Relaxed structures from a DFT study of these cases:
- solid Hf(C9H13)(C5H5)Cl2 (C9H13 has SMILES CCCCc1ccc[cH-]1); molecular crystal, 4 formula units per primitive cell, hypothetical packing copied from the Zr analogue
- gaseous Hf(C9H13)(C5H5)Cl2 (C9H13 has SMILES CCCCc1ccc[cH-]1); 4 formula units per primitive cell, hypothetical packing copied from the Zr analogue

They can include metastable forms, forms that only their symmetry keeps from distorting, and reference structures, such as a clean host or a free molecule. Many lattices were held, and may come from another functional.

The crystal (Hf(C9H13)(C5H5)Cl2), relaxed in rev-vdW-DF2 with the lattice free:
{"group": "Pna2_1", "cell": {"a": 6.579, "b": 20.993, "c": 10.37}, "sites": [["C", "4a", 0.0358, 0.3503, 0.2831], ["C", "4a", 0.042, 0.1433, 0.9732], ["C", "4a", 0.0484, 0.0751, 0.6856], ["C", "4a", 0.0537, 0.3594, 0.1364], ["C", "4a", 0.0576, 0.1428, 0.6718], ["C", "4a", 0.0716, 0.0763, 0.9895], ["C", "4a", 0.1107, 0.8937, 0.8416], ["C", "4a", 0.1455, 0.6007, 0.0917], ["C", "4a", 0.1468, 0.6279, 0.573], ["C", "4a", 0.2151, 0.1746, 0.0246], ["C", "4a", 0.2312, 0.0494, 0.6355], ["C", "4a", 0.2386, 0.5674, 0.5522], ["C", "4a", 0.2413, 0.3374, 0.3481], ["C", "4a", 0.2454, 0.1581, 0.6122], ["Cl", "4a", 0.0645, 0.3001, 0.8166], ["Cl", "4a", 0.0761, 0.4714, 0.8437], ["H", "4a", 0.0069, 0.4035, 0.5517], ["H", "4a", 0.0295, 0.1162, 0.396], ["H", "4a", 0.0346, 0.9609, 0.461], ["H", "4a", 0.035, 0.6068, 0.8253], ["H", "4a", 0.0601, 0.8236, 0.2005], ["H", "4a", 0.0655, 0.9044, 0.7416], ["H", "4a", 0.0695, 0.6897, 0.8023], ["H", "4a", 0.0781, 0.9515, 0.2265], ["H", "4a", 0.0897, 0.8341, 0.4292], ["H", "4a", 0.1223, 0.3162, 0.0937], ["H", "4a", 0.1589, 0.3989, 0.1149], ["H", "4a", 0.1714, 0.5218, 0.5781], ["H", "4a", 0.1806, 0.937, 0.8826], ["H", "4a", 0.1878, 0.795, 0.8034], ["H", "4a", 0.2008, 0.706, 0.0905], ["H", "4a", 0.2147, 0.3247, 0.4503], ["H", "4a", 0.227, 0.4993, 0.1343], ["H", "4a", 0.2424, 0.2257, 0.0228], ["Hf", "4a", 0.1763, 0.6127, 0.3306]]}

A free molecule (14 C, 2 Cl, 18 H and 1 Hf atoms), relaxed in rev-vdW-DF2:
35
pbc="F F F"
H 3.662 4.148 -2.127
H 4.136 2.583 -1.427
H 2.701 3.437 -0.816
H 3.001 2.344 -3.692
H 1.546 3.097 -3.033
H 2.786 0.463 -2.033
H 1.418 0.586 -3.146
H 1.443 1.618 -0.242
H 0.095 1.813 -1.373
H -3.806 -2.181 0.667
H -4.157 0.063 2.12
H -1.78 -3.582 1.784
H -2.323 0.084 4.088
H -0.84 -2.159 3.875
H 0.505 -3.162 0.844
H -1.595 -2.869 -0.853
H 1.949 -0.891 0.758
H -1.42 -0.416 -1.956
Cl 0.338 0.651 2.644
Cl -2.336 1.364 0.284
C 3.272 3.2 -1.727
C 2.417 2.471 -2.764
C 1.921 1.096 -2.306
C 0.948 1.161 -1.115
C -3.228 -1.888 1.541
C -3.429 -0.717 2.322
C -2.16 -2.625 2.129
C -2.468 -0.706 3.356
C -1.676 -1.886 3.236
C 0.283 -2.286 0.239
C -0.819 -2.133 -0.658
C 1.057 -1.101 0.173
C -0.714 -0.852 -1.253
C 0.441 -0.196 -0.734
Hf -1.172 -0.528 1.196

A free molecule (14 C, 2 Cl, 18 H and 1 Hf atoms), relaxed in rev-vdW-DF2:
35
pbc="F F F"
H -2.535 -3.591 3.774
H -3.341 -3.527 2.192
H -3.861 -2.438 3.498
H -1.644 -1.247 3.407
H -2.454 -1.184 1.838
H -1.061 -3.117 1.038
H -0.263 -3.198 2.615
H 0.659 -0.885 2.294
H 1.193 -2.018 1.043
H 1.861 1.028 -4.052
H 4.003 1.61 -2.52
H -0.198 2.563 -3.22
H 3.265 3.473 -0.725
H 0.661 4.042 -1.124
H -1.53 2.271 -0.877
H -1.182 0.309 -2.724
H -0.659 1.325 1.493
H -0.112 -1.817 -1.47
Cl 2.311 1.496 1.177
Cl 2.677 -0.942 -1.499
C -2.983 -2.911 3.032
C -1.97 -1.872 2.554
C -0.741 -2.504 1.901
C 0.312 -1.482 1.433
C 1.888 1.76 -3.248
C 3.024 2.077 -2.446
C 0.806 2.556 -2.802
C 2.637 3.053 -1.505
C 1.256 3.336 -1.7
C -1.119 1.281 -0.695
C -0.934 0.251 -1.667
C -0.682 0.776 0.554
C -0.393 -0.877 -1.001
C -0.216 -0.559 0.375
Hf 1.324 0.963 -0.946

A free molecule (14 C, 2 Cl, 18 H and 1 Hf atoms), relaxed in rev-vdW-DF2:
35
pbc="F F F"
H -4.145 -3.301 -2.356
H -2.499 -3.734 -2.865
H -3.451 -2.582 -3.828
H -3.383 -0.92 -1.939
H -1.749 -1.353 -2.451
H -1.586 -2.993 -0.554
H -3.233 -2.583 -0.054
H -2.53 -0.213 0.389
H -1.65 -1.392 1.376
H 3.971 0.437 1.638
H 2.693 1.321 3.84
H 3.469 2.182 -0.368
H 1.356 3.564 3.191
H 1.818 4.092 0.588
H 1.517 1.636 -1.837
H 2.831 -0.459 -0.714
H -1.095 1.38 -1.234
H 1.013 -1.969 0.579
Cl -0.969 2.594 1.419
Cl 0.458 -0.337 3.044
C -3.219 -2.902 -2.801
C -2.657 -1.753 -1.966
C -2.326 -2.172 -0.534
C -1.787 -1.028 0.344
C 3.355 1.332 1.703
C 2.701 1.812 2.871
C 3.09 2.25 0.648
C 2.001 2.99 2.532
C 2.237 3.262 1.153
C 1.073 0.838 -1.246
C 1.762 -0.267 -0.66
C -0.306 0.689 -0.951
C 0.803 -1.071 0.002
C -0.486 -0.48 -0.164
Hf 0.924 1.133 1.204
